Relaxed crystal structures

CaIr5Si3 (P4/mmm), relaxed in r2SCAN:
{"group": "P4/mmm", "cell": {"a": 4.013, "c": 8.53}, "sites": [["Ca", "1a", 0, 0, 0], ["Ir", "1d", 0.5, 0.5, 0.5], ["Ir", "4i", 0, 0.5, 0.2958], ["Si", "1b", 0, 0, 0.5], ["Si", "2h", 0.5, 0.5, 0.1413]]}

CaIr5Si3 (Pnma), relaxed in r2SCAN:
{"group": "Pnma", "cell": {"a": 18.62, "b": 3.972, "c": 7.403}, "sites": [["Ca", "4c", 0.139, 0.25, 0.8767], ["Ir", "4c", 0.2971, 0.25, 0.6741], ["Ir", "4c", 0.4895, 0.25, 0.377], ["Ir", "4c", 0.0034, 0.25, 0.6242], ["Ir", "4c", 0.1126, 0.25, 0.366], ["Ir", "4c", 0.2969, 0.25, 0.0621], ["Si", "4c", 0.4197, 0.25, 0.1091], ["Si", "4c", 0.2389, 0.25, 0.367], ["Si", "4c", 0.4227, 0.25, 0.6411]]}

CaIr5Si3 (P63/m), relaxed in r2SCAN:
{"group": "P6_3/m", "cell": {"a": 15.515, "c": 3.912}, "sites": [["Ca", "6h", 0.295, 0.3942, 0.25], ["Ir", "6h", 0.5372, 0.4637, 0.25], ["Ir", "6h", 0.413, 0.2602, 0.25], ["Ir", "6h", 0.048, 0.2693, 0.25], ["Ir", "6h", 0.1077, 0.1301, 0.25], ["Ir", "6h", 0.4296, 0.6533, 0.25], ["Si", "6h", 0.4308, 0.3688, 0.75], ["Si", "6h", 0.319, 0.5566, 0.75], ["Si", "6h", 0.1342, 0.2516, 0.75]]}

CaIr5Si3 (Pnma), relaxed in r2SCAN:
{"group": "Pnma", "cell": {"a": 12.604, "b": 3.967, "c": 10.91}, "sites": [["Ca", "4c", 0.2951, 0.25, 0.5801], ["Ir", "4c", 0.5086, 0.25, 0.7877], ["Ir", "4c", 0.293, 0.25, 0.879], ["Ir", "4c", 0.069, 0.25, 0.4634], ["Ir", "4c", 0.3268, 0.25, 0.2724], ["Ir", "4c", 0.5148, 0.25, 0.4074], ["Si", "4c", 0.3647, 0.75, 0.7649], ["Si", "4c", 0.115, 0.75, 0.5739], ["Si", "4c", 0.3954, 0.75, 0.397]]}

CaIr5Si3 (Cmcm), relaxed in r2SCAN:
{"group": "Cmcm", "cell": {"a": 3.9, "b": 12.407, "c": 12.187}, "sites": [["Ca", "4c", 0, 0.1561, 0.25], ["Ir", "4a", 0, 0, 0], ["Ir", "8f", 0, 0.2038, 0.5701], ["Ir", "8f", 0, 0.4454, 0.1472], ["Si", "8f", 0, 0.6143, 0.0429], ["Si", "4c", 0, 0.8697, 0.25]]}

CaIr5Si3 (P21/m), relaxed in r2SCAN:
{"group": "P2_1/m", "cell": {"a": 9.467, "b": 3.972, "c": 7.402, "beta": 100.4}, "sites": [["Ca", "2e", 0.278, 0.25, 0.1873], ["Ir", "2e", 0.5935, 0.25, 0.4683], ["Ir", "2e", 0.5941, 0.25, 0.0803], ["Ir", "2e", 0.9788, 0.25, 0.8723], ["Ir", "2e", 0.0075, 0.25, 0.3778], ["Ir", "2e", 0.2253, 0.25, 0.6878], ["Si", "2e", 0.4779, 0.25, 0.7475], ["Si", "2e", 0.1609, 0.75, 0.4282], ["Si", "2e", 0.1542, 0.75, 0.894]]}

CaIr5Si3 (P21/m), relaxed in r2SCAN:
{"group": "P2_1/m", "cell": {"a": 15.606, "b": 3.929, "c": 17.853, "beta": 96}, "sites": [["Ca", "2e", 0.0657, 0.25, 0.7115], ["Ca", "2e", 0.6658, 0.25, 0.0735], ["Ca", "2e", 0.2762, 0.25, 0.2255], ["Ca", "2e", 0.6573, 0.25, 0.4548], ["Ir", "2e", 0.268, 0.25, 0.654], ["Ir", "2e", 0.2582, 0.25, 0.8076], ["Ir", "2e", 0.8852, 0.25, 0.792], ["Ir", "2e", 0.0264, 0.25, 0.9025], ["Ir", "2e", 0.0497, 0.25, 0.535], ["Ir", "2e", 0.8784, 0.25, 0.5613], ["Ir", "2e", 0.4934, 0.25, 0.9451], ["Ir", "2e", 0.6495, 0.25, 0.8844], ["Ir", "2e", 0.8647, 0.25, 0.1635], ["Ir", "2e", 0.8875, 0.25, 0.0128], ["Ir", "2e", 0.4774, 0.25, 0.1683], ["Ir", "2e", 0.2527, 0.25, 0.4119], ["Ir", "2e", 0.0988, 0.25, 0.3164], ["Ir", "2e", 0.2488, 0.25, 0.0381], ["Ir", "2e", 0.0892, 0.25, 0.0867], ["Ir", "2e", 0.4808, 0.25, 0.3248], ["Ir", "2e", 0.6338, 0.25, 0.2569], ["Ir", "2e", 0.8463, 0.25, 0.3975], ["Ir", "2e", 0.6478, 0.25, 0.6474], ["Ir", "2e", 0.4941, 0.25, 0.5543], ["Si", "2e", 0.2147, 0.75, 0.7278], ["Si", "2e", 0.998, 0.75, 0.5939], ["Si", "2e", 0.9819, 0.75, 0.806], ["Si", "2e", 0.5955, 0.75, 0.9534], ["Si", "2e", 0.5838, 0.75, 0.1772], ["Si", "2e", 0.8222, 0.75, 0.0854], ["Si", "2e", 0.1983, 0.75, 0.3314], ["Si", "2e", 0.427, 0.75, 0.2413], ["Si", "2e", 0.1978, 0.75, 0.1041], ["Si", "2e", 0.5803, 0.75, 0.3331], ["Si", "2e", 0.8029, 0.75, 0.4706], ["Si", "2e", 0.5932, 0.75, 0.5671]]}
